Relaxed structures from a DFT study of CH2F2 adsorbed on bare anatase TiO2(101)

They can include metastable forms and reference structures, such as a clean host or a free molecule. Learned potentials proposed many of the starting structures, and made any amorphous part.

A slab (CF2H2O96Ti48), relaxed in r2SCAN+rVV10 with the first 36 atoms held:
149
Lattice="11.3252 0 0 0 10.2475 0 0 0 30" pbc="T T F"
O 3.773 1.525 5
O 7.548 1.525 5
O 11.323 1.525 5
O 1.885 6.649 5
O 5.661 6.649 5
O 9.436 6.649 5
O 1.886 3.627 5.66
O 5.661 3.627 5.66
O 9.436 3.627 5.66
O 3.773 8.751 5.66
O 7.548 8.751 5.66
O 11.323 8.751 5.66
Ti 3.774 3.12 5.878
Ti 7.549 3.12 5.878
Ti 11.324 3.12 5.878
Ti 1.886 8.243 5.878
Ti 5.661 8.243 5.878
Ti 9.436 8.243 5.878
Ti 3.773 0.345 6.408
Ti 7.548 0.345 6.408
Ti 11.323 0.345 6.408
O 3.773 5.083 6.402
O 7.548 5.083 6.402
O 11.323 5.083 6.402
Ti 1.885 5.469 6.408
Ti 5.66 5.469 6.408
Ti 9.435 5.469 6.408
O 1.886 10.207 6.402
O 5.661 10.207 6.402
O 9.436 10.207 6.402
O 3.773 2.171 7.378
O 7.549 2.171 7.378
O 11.324 2.171 7.378
O 1.886 7.295 7.378
O 5.661 7.295 7.378
O 9.436 7.295 7.378
O 11.323 10.164 8.45
O 1.886 5.039 8.451
O 5.661 5.038 8.454
O 9.435 5.039 8.452
O 3.773 10.165 8.451
O 7.548 10.164 8.451
Ti 3.773 1.67 9.321
Ti 7.548 1.669 9.321
Ti 11.323 1.67 9.321
Ti 1.885 6.793 9.322
Ti 5.661 6.788 9.321
Ti 9.435 6.792 9.322
O 1.885 2.07 9.371
O 5.661 2.069 9.371
O 9.436 2.07 9.371
O 3.774 7.192 9.371
O 7.548 7.191 9.371
O 11.323 7.192 9.37
O 3.773 3.564 9.945
O 7.548 3.564 9.946
O 11.323 3.564 9.946
O 1.886 8.688 9.941
O 5.661 8.688 9.941
O 9.435 8.688 9.941
Ti 5.661 3.948 9.998
Ti 1.886 3.951 9.991
Ti 9.435 3.951 9.992
Ti 3.774 9.073 9.989
Ti 7.547 9.074 9.989
Ti 11.323 9.074 9.988
O 3.774 0.61 10.845
O 7.547 0.608 10.844
O 11.323 0.607 10.843
O 1.885 5.731 10.844
O 5.662 5.729 10.846
O 9.436 5.732 10.845
O 1.89 3.526 11.961
O 5.658 3.52 11.97
O 9.432 3.527 11.961
O 7.548 8.65 11.957
O 11.323 8.65 11.957
O 3.774 8.651 11.955
Ti 3.773 0.188 12.81
Ti 7.548 0.186 12.812
Ti 11.322 0.185 12.811
Ti 1.885 5.309 12.815
Ti 5.661 5.301 12.813
Ti 9.435 5.309 12.815
O 1.886 0.575 12.859
O 5.66 0.573 12.864
O 9.435 0.571 12.861
O 3.774 5.693 12.859
O 7.548 5.692 12.863
O 11.323 5.694 12.861
O 7.549 2.064 13.44
O 11.321 2.068 13.425
O 1.885 7.189 13.43
O 5.661 7.189 13.43
O 9.435 7.189 13.435
O 3.773 2.061 13.46
Ti 1.884 2.467 13.485
Ti 5.662 2.461 13.508
Ti 9.436 2.467 13.484
Ti 3.775 7.587 13.474
Ti 7.546 7.59 13.48
Ti 11.323 7.591 13.481
O 3.771 9.341 14.344
O 7.548 9.342 14.348
O 11.324 9.343 14.349
O 1.886 4.223 14.354
O 5.659 4.221 14.357
O 9.437 4.22 14.354
O 1.844 1.977 15.43
O 9.446 1.97 15.43
O 0 7.09 15.43
O 3.772 7.095 15.42
O 7.545 7.093 15.427
O 5.69 1.967 15.456
Ti 1.89 3.798 16.397
Ti 5.659 3.797 16.391
Ti 9.435 3.797 16.397
O 0 4.185 16.403
O 3.771 4.192 16.385
O 7.548 4.188 16.396
Ti 3.773 8.934 16.373
Ti 7.547 8.923 16.389
Ti 11.32 8.915 16.395
O 1.879 9.308 16.385
O 5.663 9.321 16.384
O 9.436 9.309 16.379
Ti 1.875 1.017 16.92
Ti 9.44 1.019 16.929
Ti 7.546 6.147 16.927
Ti 11.324 6.141 16.929
Ti 3.774 6.156 16.924
Ti 5.672 1.014 16.978
O 3.759 0.542 17.077
O 7.561 0.516 17.153
O 11.318 0.508 17.167
O 1.888 5.641 17.159
O 5.659 5.646 17.153
O 9.435 5.64 17.154
O 1.914 2.615 17.809
O 5.639 2.649 17.818
O 9.433 2.62 17.806
O 7.549 7.748 17.801
O 11.318 7.741 17.806
O 3.776 7.758 17.789
F 5.468 0.249 19.189
H 4.221 1.788 19.556
F 3.392 0 19.927
C 4.463 0.816 19.983
H 4.855 0.839 20.999

A slab (CF2H2O96Ti48), relaxed in r2SCAN+rVV10 with the first 36 atoms held:
149
Lattice="11.3252 0 0 0 10.2475 0 0 0 30" pbc="T T F"
O 3.773 1.525 5
O 7.548 1.525 5
O 11.323 1.525 5
O 1.885 6.649 5
O 5.661 6.649 5
O 9.436 6.649 5
O 1.886 3.627 5.66
O 5.661 3.627 5.66
O 9.436 3.627 5.66
O 3.773 8.751 5.66
O 7.548 8.751 5.66
O 11.323 8.751 5.66
Ti 3.774 3.12 5.878
Ti 7.549 3.12 5.878
Ti 11.324 3.12 5.878
Ti 1.886 8.243 5.878
Ti 5.661 8.243 5.878
Ti 9.436 8.243 5.878
Ti 3.773 0.345 6.408
Ti 7.548 0.345 6.408
Ti 11.323 0.345 6.408
O 3.773 5.083 6.402
O 7.548 5.083 6.402
O 11.323 5.083 6.402
Ti 1.885 5.469 6.408
Ti 5.66 5.469 6.408
Ti 9.435 5.469 6.408
O 1.886 10.207 6.402
O 5.661 10.207 6.402
O 9.436 10.207 6.402
O 3.773 2.171 7.378
O 7.549 2.171 7.378
O 11.324 2.171 7.378
O 1.886 7.295 7.378
O 5.661 7.295 7.378
O 9.436 7.295 7.378
O 7.548 10.165 8.45
O 1.886 5.037 8.455
O 5.66 5.039 8.451
O 9.437 5.039 8.451
O 3.773 10.165 8.451
O 11.324 10.165 8.451
Ti -0.001 1.67 9.321
Ti 3.773 1.67 9.321
Ti 7.549 1.67 9.32
Ti 1.886 6.786 9.321
Ti 5.661 6.793 9.321
Ti 9.436 6.793 9.321
O 1.886 2.069 9.372
O 5.661 2.07 9.37
O 9.436 2.07 9.37
O -0.001 7.191 9.372
O 3.772 7.191 9.371
O 7.548 7.192 9.37
O -0.001 3.564 9.947
O 3.773 3.564 9.947
O 7.548 3.565 9.946
O 1.886 8.688 9.941
O 5.66 8.688 9.94
O 9.436 8.688 9.94
Ti 1.886 3.947 10.003
Ti 5.661 3.951 9.991
Ti 9.436 3.951 9.992
Ti 0 9.073 9.989
Ti 3.772 9.073 9.989
Ti 7.548 9.074 9.988
O 0.001 0.61 10.845
O 3.772 0.61 10.845
O 7.549 0.608 10.842
O 1.886 5.728 10.848
O 5.661 5.732 10.844
O 9.435 5.732 10.844
O 1.885 3.518 11.977
O 5.657 3.527 11.961
O 9.441 3.527 11.961
O 3.773 8.653 11.956
O 7.548 8.652 11.956
O 11.324 8.653 11.956
Ti 0.001 0.191 12.809
Ti 3.772 0.192 12.808
Ti 7.549 0.188 12.809
Ti 1.886 5.296 12.815
Ti 5.662 5.31 12.814
Ti 9.435 5.31 12.813
O 1.886 0.576 12.867
O 5.66 0.575 12.86
O 9.438 0.576 12.859
O 0 5.693 12.86
O 3.772 5.693 12.86
O 7.548 5.695 12.86
O 7.548 2.07 13.428
O 1.886 7.189 13.429
O 5.661 7.191 13.43
O 9.436 7.191 13.429
O -0.001 2.063 13.458
O 3.773 2.064 13.452
Ti 1.886 2.462 13.527
Ti 5.662 2.469 13.485
Ti 9.436 2.469 13.486
Ti 0.001 7.587 13.475
Ti 3.77 7.587 13.474
Ti 7.549 7.593 13.479
O 0.003 9.344 14.347
O 3.768 9.344 14.346
O 7.55 9.346 14.345
O 1.885 4.223 14.363
O 5.661 4.225 14.352
O 9.436 4.226 14.352
O 5.677 1.979 15.429
O 9.414 1.98 15.43
O 3.773 7.096 15.42
O 7.549 7.096 15.428
O 11.322 7.098 15.421
O 1.893 1.967 15.479
Ti 1.886 3.8 16.404
Ti 5.66 3.806 16.396
Ti 9.437 3.806 16.396
O 3.774 4.199 16.393
O 7.548 4.197 16.394
O 11.323 4.199 16.393
Ti 3.775 8.941 16.366
Ti 7.549 8.924 16.39
Ti 11.324 8.944 16.367
O 1.887 9.326 16.404
O 5.665 9.317 16.372
O 9.432 9.315 16.377
Ti 5.669 1.028 16.927
Ti 9.428 1.029 16.928
Ti 3.772 6.156 16.922
Ti 7.548 6.15 16.929
Ti 11.324 6.157 16.922
Ti 1.887 1.03 17.023
O 3.793 0.523 17.142
O 11.306 0.532 17.118
O 7.547 0.514 17.166
O 5.66 5.65 17.154
O 1.886 5.659 17.156
O 9.436 5.651 17.153
O 5.66 2.628 17.803
O 9.437 2.63 17.803
O 1.884 2.664 17.834
O 0.005 7.764 17.793
O 3.774 7.763 17.793
O 7.545 7.752 17.802
F 1.854 0.267 19.196
H 1.636 8.508 19.223
C 2.102 9.28 19.832
H 3.181 9.195 19.941
F 1.511 9.359 21.035
